Relaxed crystal structures

Ge2Te (Cmcm), relaxed in r2SCAN+D4:
{"group": "Cmcm", "cell": {"a": 4.132, "b": 20.523, "c": 3.965}, "sites": [["Ge", "4c", 0, 0.0349, 0.25], ["Ge", "4c", 0, 0.6021, 0.25], ["Te", "4c", 0, 0.3157, 0.25]]}

Ge2Se (Cmcm), relaxed in r2SCAN+D4:
{"group": "Cmcm", "cell": {"a": 4.072, "b": 19.51, "c": 3.75}, "sites": [["Ge", "4c", 0, 0.0383, 0.25], ["Ge", "4c", 0, 0.6091, 0.25], ["Se", "4c", 0, 0.3138, 0.25]]}

Si2S (Cmcm), relaxed in r2SCAN+D4:
{"group": "Cmcm", "cell": {"a": 3.889, "b": 18.952, "c": 3.465}, "sites": [["Si", "4c", 0, 0.0392, 0.25], ["Si", "4c", 0, 0.6087, 0.25], ["S", "4c", 0, 0.3213, 0.25]]}

Ge2S (Cmcm), relaxed in r2SCAN+D4:
{"group": "Cmcm", "cell": {"a": 4.061, "b": 18.908, "c": 3.618}, "sites": [["Ge", "4c", 0, 0.0406, 0.25], ["Ge", "4c", 0, 0.6132, 0.25], ["S", "4c", 0, 0.3137, 0.25]]}

Ge2Te (Cmcm), relaxed in rVV10:
{"group": "Cmcm", "cell": {"a": 4.238, "b": 20.294, "c": 4.101}, "sites": [["Ge", "4c", 0, 0.0361, 0.25], ["Ge", "4c", 0, 0.6063, 0.25], ["Te", "4c", 0, 0.308, 0.25]]}
